Relaxed structures from a DFT study of an O vacancy holding one H in amorphous In-Ga-Zn oxide (In:Ga:Zn = 4:2:3)

They can include metastable forms and reference structures, such as a clean host or a free molecule. Learned potentials proposed many of the starting structures, and made any amorphous part.

A periodic cell (Ga16HIn32O95Zn24, net moment 1 μB), relaxed in HSE06:
168
Lattice="13.0016 0 0 0 13.0016 0 0 0 13.0016" pbc="T T T"
In 7.608 10.702 0.142
O 7.818 8.683 0.275
O 3.442 2.527 0.483
O 9.699 6.269 0.698
O 1.404 12.627 0.668
O 12.345 1.718 0.78
Zn 9.517 4.337 0.816
O 11.11 11.923 0.936
Ga 2.285 3.835 0.977
O 4.358 7.941 0.962
O 5.771 5.22 1.074
Ga 4.199 9.744 1.236
O 2.837 5.533 1.286
Zn 1.469 6.914 1.497
O 12.563 7.104 1.45
O 10.624 9.343 1.485
O 5.709 10.757 1.522
Zn 12.63 12.915 1.461
O 6.047 1.234 1.657
Ga 4.429 6.293 1.744
In 8.042 1.107 1.901
In 8.819 7.735 1.858
O 8.155 11.764 1.883
Ga 12.565 2.988 2.069
O 11.099 4.101 2.098
Zn 5.062 12.669 2.114
O 8.336 3.338 2.253
O 2.875 10.393 2.291
Zn 9.886 11.013 2.383
Zn 2.037 12.111 2.422
O 1.245 3.563 2.484
Ga 11.921 8.443 2.48
In 6.701 4.53 2.883
O 7.563 6.5 2.969
O 3.427 0.182 3.157
O 9.604 0.971 3.202
Zn 11.211 5.715 3.269
O 2.207 7.464 3.286
O 8.511 9.369 3.319
O 10.559 7.551 3.392
In 6.882 10.633 3.366
O 0.285 12.367 3.375
O 4.84 6.145 3.52
O 0.001 9.505 3.498
Zn 1.984 9.302 3.577
In 10.031 2.998 3.684
Zn 3.864 1.975 3.898
O 12.266 2.406 3.866
O 5.367 3.177 4
O 5.785 12.214 4.058
O 10.597 11.155 4.207
O 12.816 5.634 4.389
Ga 12.421 11.017 4.364
In 6.453 7.206 4.536
Zn 0.493 0.912 4.583
O 9.943 4.87 4.554
O 5.961 9.235 4.613
In 0.807 3.862 4.683
In 3.227 6.593 4.803
O 2.055 2.215 4.861
In 9.678 8.704 4.928
In 9.899 0 5.014
In 3.765 12.114 4.993
O 7.009 4.857 5.099
O 2.889 10.144 5.175
O 4.472 1.091 5.648
Zn 6.351 0.297 5.697
O 9.84 2.125 5.652
Ga 5.974 3.424 5.727
O 2.288 5.046 5.728
Ga 8.687 5.422 5.708
O 8.318 7.275 5.83
O 11.942 0.304 5.887
O 8.114 12.481 5.898
In 12.829 6.754 6.039
O 4.866 7.225 6.041
O 11.404 8.185 6.076
O 1.811 12.834 6.056
O 12.732 10.713 6.188
In 5.038 9.432 6.449
Ga 11.501 1.98 6.56
O 12.77 3.247 6.633
O 1.57 7.798 6.586
Ga 2.072 9.579 6.724
O 9.289 9.806 6.709
O 4.944 11.606 6.726
In 2.761 1.546 6.752
O 6.838 2.062 6.761
Ga 0.489 12.132 7.148
O 5.105 4.018 7.261
Zn 3.199 4.457 7.276
O 8.819 4.668 7.338
Zn 8 11.17 7.263
In 8.741 2.638 7.468
In 11.322 9.689 7.503
Zn 5.365 6.17 7.609
O 6.674 9.637 7.78
In 8.293 8.193 7.88
O 3.538 9.184 7.856
O 12.918 5.91 7.978
O 1.551 10.778 8.013
O 10.5 1.745 8.112
O 2.161 2.994 8.15
O 6.985 6.675 8.398
Ga 4.918 12.379 8.401
O 3.985 0.985 8.497
O 3.644 5.972 8.523
O 0.009 0.126 8.589
In 0.304 3.927 8.56
In 1.799 7.128 8.686
O 10.266 8.276 8.734
In 5.736 2.425 8.876
H 8.043 11.657 8.882
O 10.885 11.05 9.044
In 10.99 0.157 9.308
O 7.709 3.188 9.339
O 0.05 8.271 9.318
In 8.099 5.269 9.384
Ga 2.713 10.182 9.403
In 11.563 6.812 9.465
O 10.076 5.453 9.668
O 4.355 11.127 9.717
Zn 2.844 2.026 9.822
In 6.162 9.745 9.823
O 1.699 5.266 10.002
O 4.256 3.328 10.099
Ga 3.542 5.006 10.15
O 8.059 8.85 10.088
O 12.293 3.222 10.17
O 2.539 8.477 10.187
Zn 7.466 12.628 10.17
Zn 0.708 12.595 10.344
O 9.232 0.51 10.434
In 9.908 9.695 10.36
O 6.33 1.155 10.527
O 1.523 10.924 10.723
Zn 10.904 4.37 11.006
O 1.706 1.19 11.078
O 5.509 8.386 11.133
O 11.963 0.33 11.229
In 8.177 2.304 11.293
O 7.326 5.839 11.297
In 0.537 8.831 11.284
O 12.069 6.006 11.389
O 6.637 11.237 11.374
O 4.343 5.755 11.605
Zn 7.306 7.723 11.671
O 11.276 8.737 11.667
Zn 4.679 11.521 11.708
In 12.973 2.212 11.827
Zn 0.922 5.596 11.796
In 3.687 7.848 11.895
O 9.753 3.391 12.132
O 9.649 10.912 12.073
O 6.533 3.3 12.218
Ga 5.984 5.043 12.244
In 10.191 12.993 12.347
O 1.643 7.353 12.443
O 3.548 10.107 12.533
O 0.956 3.884 12.687
Zn 1.795 10.979 12.737
O 4.308 0.004 12.79
In 5.332 1.79 12.776
Zn 2.575 0.905 12.876
O 8.481 0.921 12.927
Zn 11.279 6.951 12.886
O 0.142 10.006 12.974
Ga 11.298 10.191 12.994

A periodic cell (Ga16HIn32O95Zn24, charge -1), relaxed in r2SCAN:
168
Lattice="13.0016 0 0 0 13.0016 0 0 0 13.0016" pbc="T T T"
In 7.581 10.73 0.124
O 7.801 8.694 0.276
O 3.456 2.537 0.403
O 9.705 6.248 0.717
O 1.38 12.635 0.658
O 12.32 1.692 0.783
Zn 9.52 4.311 0.828
Ga 2.298 3.826 0.952
O 4.327 7.956 0.969
O 11.089 11.906 0.959
O 5.738 5.275 1.097
Ga 4.194 9.762 1.217
O 2.811 5.537 1.273
O 12.526 7.061 1.44
Zn 1.435 6.908 1.476
O 10.601 9.318 1.468
O 5.709 10.768 1.506
Zn 12.61 12.897 1.473
O 6.022 1.262 1.648
Ga 4.381 6.322 1.787
In 8.016 1.094 1.944
In 8.817 7.75 1.862
O 8.154 11.772 1.892
Zn 5.023 12.682 2.032
Ga 12.587 2.959 2.068
O 11.115 4.073 2.098
O 8.355 3.333 2.273
O 2.887 10.425 2.291
Zn 9.871 10.995 2.394
Zn 2.033 12.131 2.41
O 1.286 3.496 2.471
Ga 11.915 8.428 2.46
In 6.703 4.54 2.866
O 7.558 6.513 2.973
O 3.421 0.209 3.136
O 9.613 0.938 3.224
Zn 11.196 5.716 3.218
O 2.183 7.463 3.251
O 8.518 9.388 3.332
O 10.563 7.556 3.411
O 0.013 9.498 3.447
In 6.871 10.648 3.375
O 0.285 12.367 3.374
Zn 1.996 9.305 3.545
O 4.793 6.179 3.563
In 10.055 2.976 3.703
Zn 3.895 1.978 3.885
O 12.297 2.361 3.872
O 5.371 3.197 3.978
O 5.801 12.261 4.038
O 10.615 11.105 4.223
O 12.822 5.601 4.308
Ga 12.45 10.991 4.353
In 6.439 7.224 4.55
Zn 0.56 0.903 4.588
O 9.958 4.874 4.551
O 5.91 9.253 4.602
In 0.831 3.844 4.673
O 2.114 2.233 4.882
In 3.176 6.68 4.86
In 9.722 8.761 4.955
In 3.783 12.118 4.972
In 9.899 12.96 5.046
O 7.001 4.884 5.1
O 2.87 10.155 5.146
O 4.514 1.106 5.634
Zn 6.364 0.267 5.733
O 9.884 2.096 5.669
Ga 5.981 3.421 5.713
Ga 8.692 5.441 5.696
O 2.225 5.1 5.772
O 8.327 7.299 5.819
O 11.966 0.247 5.935
O 8.119 12.431 5.949
In 12.85 6.695 5.985
O 1.79 12.858 6.023
O 4.86 7.251 6.079
O 11.437 8.143 6.097
O 12.85 10.643 6.156
O 1.577 7.821 6.468
In 4.992 9.462 6.472
Ga 11.536 1.947 6.601
O 12.785 3.24 6.635
O 6.866 2.066 6.716
Ga 1.958 9.657 6.671
O 4.892 11.612 6.735
In 2.819 1.516 6.785
O 9.38 9.817 6.758
Ga 0.44 12.182 7.122
O 5.103 4.016 7.25
Zn 3.199 4.444 7.257
O 8.821 4.682 7.33
Zn 8.119 11.189 7.399
In 8.751 2.64 7.47
Zn 5.374 6.14 7.599
In 11.476 9.578 7.606
O 3.421 9.154 7.836
O 6.674 9.651 7.769
In 8.282 8.204 7.865
O 12.956 5.92 7.963
O 1.524 10.85 8.017
O 10.51 1.753 8.143
O 2.192 2.989 8.169
O 6.972 6.674 8.398
Ga 5.165 12.399 8.439
O 4.035 0.973 8.521
O 3.648 5.971 8.511
O 12.989 0.187 8.579
In 0.342 3.932 8.574
In 1.84 7.187 8.602
O 10.229 8.231 8.763
In 5.731 2.394 8.904
H 8.398 11.471 8.988
O 11.048 11.004 9.109
O 12.993 8.361 9.169
In 10.945 0.121 9.316
O 7.701 3.175 9.343
In 8.098 5.273 9.388
In 11.568 6.787 9.436
Ga 2.697 10.216 9.374
O 10.094 5.392 9.66
O 4.327 11.118 9.715
Zn 2.87 1.996 9.834
In 6.135 9.762 9.821
O 1.688 5.288 10.002
Zn 7.323 12.652 10.007
O 4.259 3.333 10.132
Ga 3.53 5.01 10.149
O 8.022 8.828 10.107
O 12.301 3.219 10.171
O 2.471 8.493 10.181
In 9.863 9.717 10.335
Zn 0.686 12.594 10.305
O 9.148 0.487 10.41
O 6.288 1.234 10.711
O 1.482 10.928 10.718
Zn 10.925 4.357 11.026
O 1.709 1.164 11.073
O 5.479 8.387 11.138
O 11.94 0.319 11.231
In 0.496 8.864 11.226
In 8.175 2.308 11.325
O 7.321 5.856 11.303
O 12.078 6.018 11.369
O 6.612 11.27 11.355
O 4.324 5.761 11.613
O 11.265 8.725 11.644
Zn 7.278 7.735 11.678
Zn 4.637 11.536 11.675
In 12.967 2.191 11.83
Zn 0.927 5.601 11.801
In 3.647 7.855 11.893
O 9.64 10.907 12.077
O 9.802 3.361 12.156
O 6.61 3.362 12.345
Ga 5.974 5.067 12.269
O 1.599 7.367 12.441
In 10.166 12.993 12.353
O 3.513 10.107 12.518
In 5.366 1.777 12.707
O 0.929 3.889 12.694
Zn 1.77 10.986 12.726
Zn 2.58 0.896 12.878
Zn 11.252 6.953 12.856
O 4.3 12.958 12.866
O 8.478 0.93 12.963
O 0.124 10.001 12.98
Ga 11.28 10.188 12.983

A periodic cell (Ga16HIn32O95Zn24, charge -1), relaxed in HSE06:
168
Lattice="13.0016 0 0 0 13.0016 0 0 0 13.0016" pbc="T T T"
In 7.586 10.705 0.122
O 7.795 8.684 0.281
O 3.452 2.538 0.431
O 9.699 6.271 0.707
O 1.393 12.634 0.663
O 12.351 1.72 0.778
Zn 9.515 4.333 0.818
O 11.101 11.918 0.919
Ga 2.292 3.832 0.96
O 4.316 7.953 0.962
O 5.759 5.277 1.094
Ga 4.179 9.757 1.22
O 2.821 5.537 1.283
O 12.554 7.109 1.435
Zn 1.459 6.924 1.484
O 10.61 9.338 1.468
O 5.695 10.75 1.525
Zn 12.616 12.913 1.451
O 6.045 1.235 1.633
Ga 4.398 6.317 1.765
In 8.03 1.111 1.917
In 8.808 7.741 1.859
O 8.147 11.756 1.866
Ga 12.577 2.984 2.071
O 11.104 4.093 2.101
Zn 5.05 12.673 2.071
O 8.341 3.346 2.269
O 2.842 10.399 2.262
Zn 9.879 11.019 2.368
Zn 2.033 12.128 2.42
O 1.269 3.534 2.478
Ga 11.91 8.446 2.466
In 6.697 4.539 2.874
O 7.557 6.509 2.977
O 3.437 0.176 3.161
O 9.583 0.966 3.226
Zn 11.201 5.712 3.269
O 2.182 7.466 3.289
O 8.514 9.37 3.325
O 10.56 7.553 3.391
In 6.877 10.628 3.357
O 0.281 12.38 3.371
O 4.809 6.179 3.539
O 12.987 9.518 3.475
Zn 1.969 9.31 3.56
In 10.037 2.993 3.692
Zn 3.871 1.971 3.904
O 12.279 2.4 3.866
O 5.356 3.198 3.984
O 5.822 12.23 4.055
O 10.594 11.168 4.188
O 12.816 5.61 4.375
Ga 12.416 11.027 4.353
In 6.442 7.209 4.547
Zn 0.513 0.908 4.604
O 9.936 4.871 4.556
O 5.951 9.239 4.61
In 0.822 3.849 4.684
In 3.207 6.637 4.837
O 2.074 2.214 4.891
In 9.687 8.701 4.937
In 3.794 12.113 4.996
In 9.895 12.995 5.037
O 6.996 4.866 5.095
O 2.867 10.16 5.147
O 4.493 1.097 5.638
Zn 6.37 0.25 5.748
O 9.855 2.129 5.658
Ga 5.969 3.416 5.717
O 2.269 5.067 5.74
Ga 8.676 5.415 5.712
O 8.319 7.272 5.831
O 11.943 0.304 5.892
In 12.851 6.726 6.027
O 8.157 12.483 6.004
O 4.868 7.243 6.057
O 11.427 8.156 6.075
O 1.806 12.835 6.059
O 12.727 10.714 6.17
In 5.071 9.47 6.469
Ga 11.506 1.976 6.577
O 12.765 3.253 6.638
O 1.59 7.794 6.555
O 6.846 2.062 6.721
Ga 2.082 9.588 6.704
O 9.334 9.795 6.706
O 4.943 11.62 6.726
In 2.808 1.506 6.783
Ga 0.478 12.13 7.147
O 5.102 4.015 7.252
Zn 3.2 4.441 7.266
O 8.805 4.646 7.335
Zn 8.119 11.195 7.408
In 8.726 2.613 7.466
In 11.37 9.649 7.516
Zn 5.363 6.156 7.602
O 3.537 9.188 7.835
O 6.7 9.644 7.794
In 8.287 8.195 7.879
O 12.929 5.906 7.975
O 1.524 10.759 8.004
O 10.492 1.737 8.12
O 2.171 2.979 8.151
O 6.988 6.66 8.383
Ga 5.178 12.399 8.445
O 4.039 0.973 8.514
O 3.639 5.965 8.52
O 12.992 0.141 8.576
In 0.324 3.924 8.562
In 1.804 7.135 8.671
O 10.252 8.266 8.732
In 5.725 2.386 8.921
H 8.427 11.411 9.017
O 11.021 11.017 9.076
In 10.948 0.128 9.299
O 7.687 3.164 9.342
O 0.034 8.276 9.275
In 8.088 5.253 9.379
Ga 2.724 10.207 9.382
In 11.553 6.808 9.456
O 10.07 5.438 9.65
O 4.344 11.122 9.716
Zn 2.86 1.995 9.817
In 6.161 9.77 9.833
O 1.695 5.271 10.001
Zn 7.325 12.66 10.014
O 4.248 3.329 10.117
O 8.046 8.822 10.104
O 12.303 3.229 10.169
Ga 3.538 5.007 10.153
O 2.522 8.49 10.165
In 9.876 9.726 10.322
Zn 0.681 12.592 10.323
O 9.154 0.489 10.399
O 6.289 1.244 10.729
O 1.504 10.927 10.71
Zn 10.905 4.368 10.994
O 1.698 1.179 11.072
O 5.497 8.393 11.131
O 11.93 0.339 11.213
In 0.523 8.856 11.244
In 8.163 2.309 11.329
O 7.311 5.843 11.284
O 12.059 6.011 11.379
O 6.625 11.261 11.368
O 4.335 5.762 11.608
O 11.259 8.739 11.637
Zn 7.294 7.725 11.665
Zn 4.651 11.537 11.677
In 12.969 2.207 11.823
Zn 0.912 5.603 11.792
In 3.671 7.861 11.881
O 9.759 3.404 12.128
O 9.638 10.901 12.066
O 6.588 3.352 12.344
Ga 5.979 5.061 12.266
In 10.16 12.973 12.316
O 1.625 7.366 12.423
O 3.527 10.107 12.518
In 5.356 1.776 12.722
O 0.945 3.89 12.686
Zn 1.779 10.985 12.729
O 4.298 12.973 12.843
Zn 2.582 0.901 12.871
Zn 11.262 6.968 12.867
O 8.527 0.957 12.96
O 0.125 10.008 12.953
Ga 11.282 10.184 12.972

A periodic cell (Ga16HIn32O95Zn24, charge +1), relaxed in r2SCAN:
168
Lattice="13.0016 0 0 0 13.0016 0 0 0 13.0016" pbc="T T T"
O 8.464 0.914 0.017
Zn 11.303 6.904 0.012
O 0.137 9.949 0.103
Ga 11.3 10.17 0.139
In 7.629 10.663 0.185
O 7.924 8.614 0.251
O 3.421 2.502 0.53
O 1.379 12.611 0.564
O 12.347 1.671 0.786
Ga 2.244 3.836 0.924
Zn 9.531 4.208 0.876
O 4.317 7.923 0.904
O 5.733 5.275 1.057
O 9.89 6.133 1.092
O 11.095 11.92 1.072
Ga 4.246 9.716 1.173
O 2.795 5.528 1.296
Zn 1.412 6.899 1.488
O 5.774 10.694 1.452
Zn 12.661 12.878 1.496
O 12.527 7.147 1.586
O 10.624 9.335 1.641
O 5.917 1.272 1.763
Ga 4.375 6.315 1.768
O 8.169 11.764 1.947
Zn 4.981 12.578 1.939
In 7.938 1.005 1.991
In 8.879 7.785 1.963
Ga 12.512 2.854 2.159
O 8.235 3.31 2.207
Zn 2.082 11.988 2.235
O 10.992 3.836 2.318
O 1.136 3.638 2.395
O 3.057 10.397 2.364
Zn 9.891 11.028 2.542
Ga 11.952 8.49 2.689
In 6.741 4.675 2.83
O 7.5 6.617 3
O 3.23 0.277 3.128
Zn 11.038 5.701 3.175
O 2.028 7.505 3.276
O 0.438 12.38 3.338
O 8.534 9.422 3.409
O 9.349 0.937 3.499
Zn 1.929 9.366 3.494
In 6.895 10.672 3.455
Zn 4.228 1.96 3.589
O 4.739 6.338 3.557
O 10.611 7.598 3.63
O 12.989 9.654 3.692
In 9.67 2.992 3.801
O 12.676 2.122 3.939
O 5.47 3.358 3.867
O 5.662 12.24 3.857
Zn 1.387 0.956 4.127
O 12.65 5.484 4.373
O 10.624 11.119 4.402
O 9.665 4.924 4.479
Ga 12.479 11.287 4.549
In 1.031 3.959 4.586
In 6.385 7.296 4.618
O 5.87 9.312 4.648
O 2.517 2.506 4.67
In 3.112 6.774 4.842
In 3.792 12.157 4.911
In 9.717 8.925 5.086
O 2.867 10.16 5.141
O 6.817 5.151 5.285
In 9.772 12.903 5.332
Zn 6.49 0.405 5.431
O 4.691 1.092 5.45
Ga 6.031 3.478 5.621
Ga 12.057 1.829 5.684
O 10.237 2.121 5.719
O 7.882 12.124 5.706
O 2.312 5.155 5.794
Ga 8.581 5.561 5.776
O 12.056 12.959 5.827
O 8.324 7.419 5.893
O 1.948 0.147 5.97
O 7.312 2.182 5.978
In 12.672 6.706 5.953
O 4.709 7.393 6.158
O 11.461 8.324 6.199
O 1.475 7.74 6.403
In 4.786 9.528 6.434
O 0.02 3.115 6.483
Ga 1.713 9.588 6.466
O 0.19 10.691 6.457
In 3.152 1.868 6.604
O 4.739 11.615 6.767
O 9.292 9.942 6.97
Ga 0.67 12.442 7.14
O 4.971 3.455 7.167
In 8.844 2.643 7.306
Zn 3.349 4.568 7.257
O 8.909 4.677 7.329
Zn 7.72 11.221 7.456
O 9.566 0.61 7.709
Zn 5.327 6.682 7.834
O 2.967 9.345 7.817
O 6.459 9.536 7.778
In 11.419 9.584 7.807
O 12.858 5.864 7.918
In 8.259 8.273 7.941
H 8.781 0.142 8.085
O 2.245 3.074 8.122
Ga 3.923 12.216 8.279
In 0.312 3.85 8.436
O 7.053 6.63 8.396
O 2.09 11.837 8.397
O 12.832 0.269 8.544
O 4.062 1.024 8.487
O 3.7 6.014 8.54
In 1.745 7.171 8.579
O 10.2 8.154 8.883
In 5.68 2.372 9.071
O 7.719 3.057 9.217
O 12.95 8.32 9.221
In 10.931 0.032 9.346
O 11 10.927 9.315
In 8.111 5.182 9.383
In 11.539 6.681 9.455
Ga 2.571 10.177 9.492
Zn 2.767 2.04 9.739
O 10.1 5.253 9.675
In 6.136 9.879 9.846
O 4.264 11.092 9.772
O 1.657 5.332 9.925
Zn 7.413 12.545 9.986
O 12.263 3.129 10.059
O 7.992 8.892 10.113
O 4.182 3.321 10.194
Ga 3.479 5.009 10.159
O 2.457 8.417 10.194
Zn 0.759 12.576 10.164
O 9.2 0.446 10.476
In 9.87 9.586 10.528
O 6.325 1.093 10.641
O 1.252 10.778 10.696
O 1.731 1.11 11.014
Zn 10.954 4.273 11.058
O 5.459 8.392 11.062
O 11.943 0.294 11.251
In 8.168 2.224 11.326
O 7.326 5.837 11.286
In 0.421 8.762 11.326
O 12.027 5.968 11.441
O 6.633 11.281 11.434
O 4.309 5.757 11.599
Zn 0.91 5.571 11.749
Zn 7.228 7.734 11.652
Zn 4.69 11.542 11.744
In 12.964 2.132 11.776
O 11.258 8.647 11.828
In 3.639 7.832 11.865
O 6.523 3.318 12.183
O 9.766 3.331 12.171
Ga 5.96 5.063 12.234
O 9.674 10.878 12.194
In 10.192 12.977 12.432
O 1.019 3.819 12.53
O 1.571 7.308 12.455
O 3.491 10.126 12.505
Zn 1.719 10.948 12.653
Zn 2.565 0.911 12.838
In 5.327 1.803 12.807
O 4.304 12.967 12.923

A periodic cell (Ga16HIn32O95Zn24, charge +1), relaxed in HSE06:
168
Lattice="13.0016 0 0 0 13.0016 0 0 0 13.0016" pbc="T T T"
O 8.469 0.902 0.01
Zn 11.304 6.897 0.014
In 5.264 1.924 0.055
O 0.128 9.958 0.068
Ga 11.297 10.159 0.126
In 7.633 10.641 0.17
O 7.896 8.605 0.273
O 1.406 12.598 0.574
O 3.35 2.489 0.692
O 12.401 1.697 0.797
Zn 9.504 4.211 0.853
O 4.322 7.917 0.873
Ga 2.19 3.867 0.969
O 5.716 5.221 1.044
O 11.096 11.924 1.046
O 9.865 6.137 1.068
Ga 4.231 9.71 1.146
O 2.794 5.545 1.288
Zn 1.421 6.926 1.487
O 5.751 10.689 1.465
Zn 12.67 12.878 1.463
O 12.538 7.171 1.572
O 10.623 9.336 1.631
Ga 4.385 6.31 1.741
O 5.934 1.255 1.892
O 8.159 11.732 1.926
In 7.96 0.961 1.971
In 8.872 7.768 1.961
Zn 4.986 12.554 2.001
Ga 12.492 2.867 2.181
O 8.204 3.301 2.187
O 10.961 3.827 2.324
O 2.989 10.351 2.292
Zn 2.074 11.984 2.265
O 1.069 3.735 2.425
Zn 9.895 11.018 2.53
Ga 11.939 8.485 2.681
In 6.74 4.676 2.827
O 7.475 6.612 2.989
O 3.271 0.227 3.15
Zn 11.015 5.679 3.24
O 2.017 7.493 3.31
O 0.431 12.383 3.342
O 8.534 9.408 3.407
In 6.871 10.61 3.408
O 9.341 0.932 3.478
O 4.743 6.35 3.528
Zn 1.921 9.356 3.507
Zn 4.218 1.969 3.62
O 10.592 7.593 3.609
O 12.976 9.651 3.677
In 9.628 2.983 3.775
O 12.684 2.131 3.948
O 5.456 3.396 3.871
O 5.705 12.188 3.913
Zn 1.373 0.94 4.162
O 9.585 4.904 4.449
O 12.609 5.477 4.449
O 10.63 11.135 4.387
Ga 12.482 11.275 4.545
In 1.008 3.963 4.611
In 6.381 7.278 4.619
O 2.498 2.502 4.674
O 5.883 9.285 4.652
In 3.138 6.754 4.824
In 3.817 12.155 4.938
In 9.706 8.897 5.078
O 2.877 10.166 5.131
O 6.794 5.172 5.326
In 9.798 12.915 5.304
O 4.697 1.089 5.445
Zn 6.509 0.403 5.452
Ga 6.016 3.494 5.622
Ga 12.032 1.842 5.68
O 10.215 2.125 5.678
O 2.309 5.163 5.772
Ga 8.567 5.556 5.789
O 7.947 12.204 5.815
O 12.045 12.977 5.826
O 8.325 7.411 5.888
O 1.959 0.151 5.983
O 7.297 2.212 5.993
In 12.695 6.72 5.998
O 4.7 7.395 6.143
O 11.474 8.336 6.178
In 4.811 9.53 6.435
O 0.215 10.706 6.435
O 12.984 3.122 6.492
O 1.468 7.758 6.474
Ga 1.741 9.602 6.478
In 3.163 1.869 6.6
O 4.752 11.612 6.773
O 9.291 9.901 6.951
O 4.93 3.441 7.142
Ga 0.684 12.439 7.146
In 8.842 2.667 7.291
Zn 3.317 4.574 7.262
O 8.963 4.684 7.321
Zn 7.785 11.221 7.514
O 9.625 0.71 7.762
Zn 5.33 6.704 7.829
O 3.012 9.396 7.805
O 6.449 9.487 7.794
In 11.381 9.574 7.785
O 12.846 5.856 7.943
In 8.253 8.26 7.944
H 8.846 0.215 8.083
O 2.215 3.071 8.1
Ga 3.934 12.218 8.279
In 0.292 3.846 8.433
O 7.065 6.61 8.382
O 2.103 11.846 8.404
O 4.053 1.028 8.463
O 3.702 6.019 8.528
O 12.842 0.249 8.551
In 1.734 7.164 8.608
O 10.204 8.149 8.87
In 5.681 2.379 9.037
O 7.701 3.107 9.187
O 12.952 8.292 9.257
O 10.992 10.918 9.286
In 10.956 0.024 9.358
In 8.116 5.183 9.383
In 11.536 6.685 9.483
Ga 2.606 10.185 9.495
Zn 2.776 2.046 9.717
O 10.088 5.283 9.682
In 6.155 9.88 9.85
O 4.287 11.113 9.775
O 1.672 5.341 9.922
Zn 7.477 12.488 9.911
O 12.277 3.137 10.073
O 4.184 3.334 10.144
Ga 3.489 5.017 10.14
O 8.007 8.876 10.12
O 2.484 8.422 10.168
Zn 0.788 12.577 10.166
O 6.428 1.049 10.446
O 9.24 0.419 10.49
In 9.877 9.583 10.511
O 1.278 10.772 10.691
O 1.746 1.128 11.021
Zn 10.916 4.252 11.039
O 5.464 8.385 11.037
O 11.955 0.308 11.264
In 8.116 2.168 11.293
O 7.313 5.815 11.286
In 0.424 8.772 11.319
O 12.017 5.943 11.45
O 6.651 11.266 11.443
O 4.311 5.755 11.586
Zn 7.225 7.723 11.648
Zn 0.905 5.573 11.736
Zn 4.731 11.608 11.746
In 12.983 2.137 11.778
In 3.65 7.834 11.837
O 11.257 8.645 11.809
O 6.434 3.259 12.14
O 9.672 3.342 12.129
Ga 5.949 5.04 12.213
O 9.678 10.857 12.184
O 1.582 7.326 12.428
In 10.184 12.952 12.41
O 1.04 3.818 12.527
O 3.528 10.162 12.48
Zn 1.733 10.935 12.656
Zn 2.58 0.903 12.834
O 4.361 0.048 12.923
